Relaxed structures from a DFT study of AlMe3 adsorbed on hydroxylated bixbyite Y2O3(111), with 3.1 bridging OH per nm²

They can include metastable forms and reference structures, such as a clean host or a free molecule. Learned potentials proposed many of the starting structures, and made any amorphous part.

A slab (AlC3H21O78Y48), relaxed in r2SCAN+rVV10 with the first 49 atoms held:
151
Lattice="14.9658 0 0 -7.4829 12.9608 0 0 0 32" pbc="T T F"
H -1.825 3.313 5.002
H 5.525 9.718 5.001
H -3.696 12.884 5
H 0.259 6.599 5.153
H -1.896 9.438 5.152
H 1.629 9.884 5.155
O -1.912 3.443 5.949
O 5.454 9.578 5.948
O -3.539 12.895 5.947
O 0.044 6.606 6.089
O -1.782 9.615 6.089
O 1.737 9.692 6.09
O 3.625 6.319 6.573
O -3.821 6.657 6.573
O 0.195 12.936 6.573
O 10.947 0.073 6.771
O 9.253 3.142 6.771
O 2.075 3.438 6.77
O 5.58 3.372 6.772
O 7.615 6.438 6.772
O 9.425 9.44 6.77
Y -1.958 5.545 7.085
Y 3.656 8.487 7.086
Y -1.699 11.879 7.085
Y 3.739 2.058 7.239
Y 7.326 2.067 7.162
Y 11.31 2.204 7.24
Y 9.509 5.306 7.162
Y 5.612 5.577 7.162
Y 7.397 8.688 7.24
Y 1.765 5.472 7.426
Y -0.001 8.637 7.362
Y -3.624 8.691 7.426
Y 1.857 11.748 7.427
Y 0.221 2.395 7.503
Y -5.519 11.567 7.505
Y 5.295 11.95 7.504
O 1.839 0.818 7.775
O 13.335 1.179 7.775
O 7.274 10.954 7.776
O 5.481 0.798 8.087
O 11.531 4.343 8.086
O -0.264 4.528 8.118
O 5.435 7.81 8.087
O 3.69 10.464 8.118
O -3.429 10.92 8.118
O -1.657 7.545 8.301
O 1.773 7.75 8.301
O -0.12 10.617 8.302
O 7.566 2.322 9.303
O 5.701 5.245 9.309
O 9.176 5.401 9.307
O 11.027 1.929 9.473
O 3.639 2.445 9.476
O 7.778 8.585 9.481
O 2.055 5.158 9.642
O -4.032 8.608 9.645
O 1.993 12.149 9.643
O 0.23 2.148 9.73
O -5.741 11.681 9.737
O 5.496 12.074 9.737
Y 2.1 0.945 10.111
Y 13.093 1.344 10.11
Y 7.25 10.665 10.106
Y 5.616 1.339 10.188
Y 10.995 4.193 10.188
Y 5.844 7.418 10.191
Y 0.005 4.325 10.322
Y -3.74 10.789 10.326
Y 3.717 10.799 10.334
Y 7.486 4.318 10.359
Y 9.128 1.22 10.475
Y 3.978 4.436 10.484
Y 1.887 7.291 10.534
Y 9.354 7.298 10.489
Y -2.088 7.686 10.545
Y 0.215 10.945 10.533
O -0.208 6.488 10.918
O 1.951 9.519 10.904
O -1.754 9.911 10.922
O 4.022 0.02 11.006
O 12.932 3.472 10.999
O 5.483 9.456 11.028
O 7.186 0.068 11.18
O 11.326 6.194 11.189
O 3.963 6.699 11.215
O 5.782 3.228 11.387
O 9.274 3.397 11.386
O 7.399 6.334 11.386
O 13.186 0.861 12.337
O 1.64 1.104 12.347
O 7.599 10.974 12.357
O 0.277 4.107 12.514
O -4.055 10.655 12.533
O 9.542 0.834 12.557
O 3.43 4.277 12.589
O 9.482 7.839 12.59
O 3.743 11.082 12.568
O 1.695 7.454 12.829
O -1.816 7.806 12.861
O 0.197 10.663 12.855
Y -1.757 3.155 13.206
Y -0.178 6.226 13.171
Y 2.101 9.645 13.161
Y 5.664 9.902 13.202
Y -1.977 10.015 13.165
Y -3.869 12.899 13.217
Y 14.961 0.005 13.294
Y 3.638 6.339 13.43
Y -3.721 6.579 13.425
Y 0.089 12.929 13.433
Y 9.364 3.055 13.538
Y 5.459 3.31 13.54
Y 7.652 6.565 13.535
Y 11.305 0.151 13.575
Y 1.935 3.064 13.575
Y 9.184 9.72 13.582
O 7.353 2.202 13.909
O -2.051 5.195 13.858
O 9.404 5.265 13.914
O 5.717 5.482 13.881
O -1.948 12.154 13.863
O 3.807 1.966 14.088
O 11.359 2.318 14.075
O 4.027 8.585 14.067
O 7.263 8.668 14.076
O 5.758 11.921 14.529
O -0.051 2.029 14.558
O 1.765 5.21 14.628
O -5.696 11.978 14.556
O -3.9 8.727 14.694
O 1.989 12.185 14.73
H -0.285 2.042 15.49
H 0.979 8.095 15.503
H 1.045 9.863 15.5
H 5.758 11.662 15.457
H -5.591 12.166 15.493
H 1.822 5.416 15.566
H -3.73 8.739 15.64
H 1.956 11.892 15.644
Al 3.579 8.595 15.809
C 1.558 8.958 15.861
H 4.149 5.895 15.983
C 3.835 6.758 16.584
H 4.223 11.012 16.625
H 5.647 9.941 16.656
C 4.564 9.99 16.834
H 1.38 8.989 16.944
H 2.961 6.438 17.165
H 4.65 6.863 17.31
H 4.433 9.845 17.913

A slab (AlC3H21O78Y48), relaxed in r2SCAN+rVV10 with the first 49 atoms held:
151
Lattice="14.9658 0 0 -7.4829 12.9608 0 0 0 32" pbc="T T F"
H -1.825 3.313 5.002
H 5.525 9.718 5.001
H -3.696 12.884 5
H 0.259 6.599 5.153
H -1.896 9.438 5.152
H 1.629 9.884 5.155
O -1.912 3.443 5.949
O 5.454 9.578 5.948
O -3.539 12.895 5.947
O 0.044 6.606 6.089
O -1.782 9.615 6.089
O 1.737 9.692 6.09
O 3.625 6.319 6.573
O -3.821 6.657 6.573
O 0.195 12.936 6.573
O 10.947 0.073 6.771
O 9.253 3.142 6.771
O 2.075 3.438 6.77
O 5.58 3.372 6.772
O 7.615 6.438 6.772
O 9.425 9.44 6.77
Y -1.958 5.545 7.085
Y 3.656 8.487 7.086
Y -1.699 11.879 7.085
Y 3.739 2.058 7.239
Y 7.326 2.067 7.162
Y 11.31 2.204 7.24
Y 9.509 5.306 7.162
Y 5.612 5.577 7.162
Y 7.397 8.688 7.24
Y 1.765 5.472 7.426
Y -0.001 8.637 7.362
Y -3.624 8.691 7.426
Y 1.857 11.748 7.427
Y 0.221 2.395 7.503
Y -5.519 11.567 7.505
Y 5.295 11.95 7.504
O 1.839 0.818 7.775
O 13.335 1.179 7.775
O 7.274 10.954 7.776
O 5.481 0.798 8.087
O 11.531 4.343 8.086
O -0.264 4.528 8.118
O 5.435 7.81 8.087
O 3.69 10.464 8.118
O -3.429 10.92 8.118
O -1.657 7.545 8.301
O 1.773 7.75 8.301
O -0.12 10.617 8.302
O 7.567 2.321 9.303
O 5.701 5.245 9.309
O 9.176 5.401 9.307
O 11.027 1.929 9.473
O 3.639 2.445 9.477
O 7.779 8.585 9.481
O 2.055 5.158 9.642
O -4.032 8.608 9.645
O 1.992 12.149 9.643
O 0.23 2.148 9.73
O -5.741 11.681 9.737
O 5.496 12.074 9.737
Y 2.1 0.945 10.111
Y 13.093 1.344 10.11
Y 7.25 10.665 10.106
Y 5.616 1.339 10.188
Y 10.995 4.193 10.188
Y 5.845 7.418 10.191
Y 0.005 4.325 10.321
Y -3.74 10.789 10.326
Y 3.717 10.799 10.334
Y 7.486 4.318 10.359
Y 9.128 1.22 10.476
Y 3.978 4.436 10.484
Y 1.887 7.291 10.534
Y 9.354 7.298 10.489
Y -2.088 7.686 10.544
Y 0.215 10.946 10.532
O -0.208 6.488 10.918
O 1.951 9.519 10.904
O -1.754 9.911 10.921
O 4.022 0.02 11.007
O 12.932 3.472 10.999
O 5.483 9.456 11.028
O 7.186 0.068 11.18
O 11.326 6.195 11.189
O 3.963 6.699 11.215
O 5.782 3.228 11.388
O 9.274 3.397 11.386
O 7.399 6.334 11.386
O 13.187 0.862 12.337
O 1.641 1.104 12.347
O 7.599 10.974 12.357
O 0.277 4.107 12.514
O -4.055 10.655 12.533
O 9.542 0.834 12.558
O 3.43 4.277 12.59
O 9.483 7.839 12.59
O 3.742 11.082 12.568
O 1.695 7.454 12.829
O -1.816 7.806 12.861
O 0.197 10.663 12.855
Y -1.757 3.155 13.206
Y -0.178 6.226 13.171
Y 2.101 9.644 13.159
Y 5.664 9.902 13.201
Y -1.977 10.015 13.165
Y -3.869 12.9 13.216
Y 14.961 0.005 13.295
Y 3.638 6.339 13.429
Y -3.721 6.579 13.425
Y 0.089 12.928 13.434
Y 9.364 3.055 13.538
Y 5.46 3.31 13.54
Y 7.653 6.565 13.535
Y 11.305 0.151 13.576
Y 1.934 3.064 13.575
Y 9.184 9.721 13.582
O 7.353 2.202 13.91
O -2.051 5.195 13.858
O 9.404 5.265 13.914
O 5.717 5.483 13.881
O -1.948 12.154 13.863
O 3.807 1.966 14.088
O 11.359 2.318 14.075
O 4.027 8.585 14.066
O 7.263 8.668 14.076
O 5.757 11.921 14.529
O -0.051 2.029 14.558
O 1.767 5.212 14.629
O -5.696 11.979 14.556
O -3.898 8.728 14.694
O 1.989 12.184 14.731
H -0.284 2.043 15.49
H 0.984 8.084 15.509
H 1.037 9.852 15.494
H 5.753 11.659 15.457
H -5.591 12.165 15.493
H 1.819 5.418 15.567
H -3.728 8.74 15.639
H 1.956 11.886 15.644
Al 3.579 8.595 15.808
C 1.557 8.954 15.861
H 4.132 5.891 15.985
C 3.846 6.763 16.587
H 4.222 11.009 16.637
H 5.647 9.937 16.651
C 4.565 9.986 16.834
H 1.38 8.991 16.944
H 2.984 6.457 17.194
H 4.683 6.864 17.289
H 4.439 9.83 17.912

A slab (AlC3H21O78Y48), relaxed in r2SCAN+rVV10 with the first 49 atoms held:
151
Lattice="14.9658 0 0 -7.4829 12.9608 0 0 0 32" pbc="T T F"
H -1.825 3.313 5.002
H 5.525 9.718 5.001
H -3.696 12.884 5
H 0.259 6.599 5.153
H -1.896 9.438 5.152
H 1.629 9.884 5.155
O -1.912 3.443 5.949
O 5.454 9.578 5.948
O -3.539 12.895 5.947
O 0.044 6.606 6.089
O -1.782 9.615 6.089
O 1.737 9.692 6.09
O 3.625 6.319 6.573
O -3.821 6.657 6.573
O 0.195 12.936 6.573
O 10.947 0.073 6.771
O 9.253 3.142 6.771
O 2.075 3.438 6.77
O 5.58 3.372 6.772
O 7.615 6.438 6.772
O 9.425 9.44 6.77
Y -1.958 5.545 7.085
Y 3.656 8.487 7.086
Y -1.699 11.879 7.085
Y 3.739 2.058 7.239
Y 7.326 2.067 7.162
Y 11.31 2.204 7.24
Y 9.509 5.306 7.162
Y 5.612 5.577 7.162
Y 7.397 8.688 7.24
Y 1.765 5.472 7.426
Y -0.001 8.637 7.362
Y -3.624 8.691 7.426
Y 1.857 11.748 7.427
Y 0.221 2.395 7.503
Y -5.519 11.567 7.505
Y 5.295 11.95 7.504
O 1.839 0.818 7.775
O 13.335 1.179 7.775
O 7.274 10.954 7.776
O 5.481 0.798 8.087
O 11.531 4.343 8.086
O -0.264 4.528 8.118
O 5.435 7.81 8.087
O 3.69 10.464 8.118
O -3.429 10.92 8.118
O -1.657 7.545 8.301
O 1.773 7.75 8.301
O -0.12 10.617 8.302
O 7.575 2.308 9.307
O 5.712 5.242 9.304
O 9.177 5.395 9.309
O 11.03 1.926 9.48
O 3.643 2.441 9.473
O 7.782 8.582 9.477
O 2.044 5.155 9.642
O -4.042 8.597 9.642
O 1.989 12.143 9.645
O 0.228 2.159 9.737
O -5.736 11.683 9.732
O 5.505 12.086 9.736
Y 2.102 0.945 10.11
Y 13.097 1.343 10.105
Y 7.253 10.664 10.112
Y 5.618 1.337 10.188
Y 10.987 4.185 10.19
Y 5.837 7.422 10.188
Y 0.013 4.336 10.333
Y -3.738 10.789 10.322
Y 3.733 10.8 10.326
Y 7.482 4.313 10.359
Y 9.128 1.206 10.489
Y 3.978 4.44 10.476
Y 1.89 7.296 10.532
Y 9.338 7.292 10.484
Y -2.111 7.675 10.534
Y 0.219 10.921 10.545
O -0.213 6.506 10.904
O 1.978 9.518 10.921
O -1.758 9.891 10.919
O 4.025 0.02 11
O 12.933 3.479 11.027
O 5.491 9.462 11.007
O 7.187 0.05 11.189
O 11.305 6.173 11.215
O 3.951 6.698 11.18
O 5.79 3.226 11.386
O 9.272 3.381 11.386
O 7.389 6.334 11.388
O 1.638 1.105 12.338
O 7.62 10.983 12.347
O 13.188 0.887 12.356
O -4.063 10.662 12.514
O 3.773 11.139 12.533
O 9.532 0.824 12.59
O 0.245 4.173 12.567
O 3.436 4.275 12.558
O 9.473 7.846 12.589
O -1.873 7.761 12.83
O 1.655 7.453 12.854
O 0.187 10.624 12.862
Y -1.737 3.099 13.201
Y -0.179 6.313 13.16
Y 2.18 9.659 13.164
Y 5.625 9.856 13.217
Y -2 9.996 13.171
Y -3.87 12.9 13.206
Y -7.475 12.957 13.295
Y 3.67 6.414 13.433
Y -3.81 6.635 13.429
Y 0.077 12.888 13.425
Y 9.344 3.046 13.535
Y 5.448 3.318 13.538
Y 7.621 6.572 13.54
Y 11.311 0.141 13.582
Y 1.963 3.089 13.575
Y 9.171 9.748 13.575
O 7.343 2.179 13.914
O 9.375 5.263 13.882
O 5.715 5.486 13.91
O 4.018 8.565 13.864
O -1.957 12.134 13.858
O 3.813 1.959 14.075
O 11.36 2.332 14.075
O -2.06 5.175 14.066
O 7.284 8.675 14.088
O -0.037 2.009 14.529
O -3.852 8.819 14.629
O 5.74 11.899 14.556
O -5.699 11.985 14.558
O 2.075 5.14 14.73
O 2.027 11.969 14.695
H -0.263 2.142 15.456
H 0.541 7.119 15.495
H -0.96 8.056 15.507
H 5.85 11.715 15.493
H -5.571 12.179 15.49
H 1.834 5.317 15.643
H -3.703 8.67 15.567
H 1.952 11.816 15.64
Al -1.826 5.557 15.808
C -0.497 7.123 15.861
H 10.52 6.412 15.985
H -1.709 3.094 16.647
H -0.065 3.786 16.64
C -3.542 6.254 16.585
C -1.123 4.004 16.835
H -0.377 7.259 16.944
H -3.379 7.173 17.163
H 11.108 5.498 17.316
H -1.198 4.189 17.912

A slab (AlC3H21O78Y48), relaxed in r2SCAN+rVV10 with the first 49 atoms held:
151
Lattice="14.9658 0 0 -7.4829 12.9608 0 0 0 32" pbc="T T F"
H -1.825 3.313 5.002
H 5.525 9.718 5.001
H -3.696 12.884 5
H 0.259 6.599 5.153
H -1.896 9.438 5.152
H 1.629 9.884 5.155
O -1.912 3.443 5.949
O 5.454 9.578 5.948
O -3.539 12.895 5.947
O 0.044 6.606 6.089
O -1.782 9.615 6.089
O 1.737 9.692 6.09
O 3.625 6.319 6.573
O -3.821 6.657 6.573
O 0.195 12.936 6.573
O 10.947 0.073 6.771
O 9.253 3.142 6.771
O 2.075 3.438 6.77
O 5.58 3.372 6.772
O 7.615 6.438 6.772
O 9.425 9.44 6.77
Y -1.958 5.545 7.085
Y 3.656 8.487 7.086
Y -1.699 11.879 7.085
Y 3.739 2.058 7.239
Y 7.326 2.067 7.162
Y 11.31 2.204 7.24
Y 9.509 5.306 7.162
Y 5.612 5.577 7.162
Y 7.397 8.688 7.24
Y 1.765 5.472 7.426
Y -0.001 8.637 7.362
Y -3.624 8.691 7.426
Y 1.857 11.748 7.427
Y 0.221 2.395 7.503
Y -5.519 11.567 7.505
Y 5.295 11.95 7.504
O 1.839 0.818 7.775
O 13.335 1.179 7.775
O 7.274 10.954 7.776
O 5.481 0.798 8.087
O 11.531 4.343 8.086
O -0.264 4.528 8.118
O 5.435 7.81 8.087
O 3.69 10.464 8.118
O -3.429 10.92 8.118
O -1.657 7.545 8.301
O 1.773 7.75 8.301
O -0.12 10.617 8.302
O 7.563 2.321 9.309
O 5.683 5.234 9.318
O 9.17 5.396 9.306
O 11.023 1.93 9.473
O 3.642 2.446 9.485
O 7.778 8.581 9.476
O -4.036 8.607 9.64
O 1.991 12.152 9.639
O 0.229 2.147 9.735
O 2.048 5.151 9.652
O -5.736 11.687 9.735
O 5.506 12.081 9.73
Y 2.099 0.953 10.113
Y 13.089 1.345 10.108
Y 7.251 10.663 10.111
Y 5.62 1.349 10.191
Y 10.99 4.193 10.186
Y 5.832 7.417 10.191
Y 0.004 4.322 10.324
Y -3.742 10.783 10.311
Y 3.735 10.805 10.322
Y 7.476 4.321 10.365
Y 9.129 1.219 10.481
Y 3.966 4.43 10.529
Y 1.872 7.296 10.535
Y 9.345 7.297 10.483
Y -2.099 7.681 10.537
Y 0.225 10.937 10.531
O -0.223 6.483 10.912
O 1.975 9.527 10.902
O -1.754 9.907 10.909
O 4.021 0.019 10.998
O 12.931 3.476 11
O 5.487 9.455 11.009
O 7.188 0.062 11.175
O 11.317 6.194 11.187
O 3.935 6.683 11.203
O 5.784 3.231 11.425
O 9.272 3.394 11.386
O 7.397 6.341 11.38
O 13.172 0.864 12.333
O 7.622 10.988 12.343
O 1.674 1.134 12.376
O 0.279 4.117 12.535
O -4.053 10.663 12.524
O 3.775 11.136 12.527
O 9.534 0.827 12.574
O 9.481 7.853 12.581
O 3.443 4.231 12.662
O 1.639 7.485 12.832
O -1.83 7.81 12.854
O 0.193 10.648 12.851
Y 2.177 9.671 13.145
Y -1.966 10.015 13.145
Y -1.787 3.161 13.213
Y -0.198 6.245 13.162
Y 5.624 9.861 13.217
Y -3.89 12.84 13.173
Y 14.956 0.008 13.279
Y 3.638 6.452 13.424
Y -3.735 6.589 13.425
Y 0.088 12.914 13.409
Y 9.354 3.06 13.536
Y 7.659 6.594 13.532
Y 11.315 0.147 13.571
Y 1.878 3.11 13.641
Y 5.484 3.388 13.597
Y 9.17 9.733 13.582
O -1.954 12.17 13.812
O 7.35 2.199 13.898
O -2.067 5.204 13.864
O 9.395 5.271 13.909
O 5.72 5.543 13.859
O 4.008 8.577 13.874
O 11.34 2.316 14.085
O 7.284 8.686 14.093
O 3.813 1.91 14.234
O -0.134 2.029 14.512
O 5.744 11.902 14.549
O -5.72 11.988 14.545
O 1.779 5.312 14.652
O -3.9 8.739 14.688
O 2.02 11.979 14.686
H -0.224 2.06 15.469
H 5.868 11.72 15.484
H -5.535 12.204 15.465
H 1.74 5.395 15.609
H -3.745 8.767 15.636
H 1.949 11.846 15.635
Al 3.886 1.928 16.037
H 6.287 3.096 16.215
H 5.064 4.372 16.191
H 1.463 3.33 16.303
H -3.67 12.242 16.407
C 5.249 3.333 16.493
C 2.058 2.5 16.705
H -2.096 12.906 16.721
C 4.319 0.158 16.831
H 1.383 1.64 16.805
H 5.258 3.362 17.589
H 2.279 2.814 17.734
H 4.096 0.151 17.905
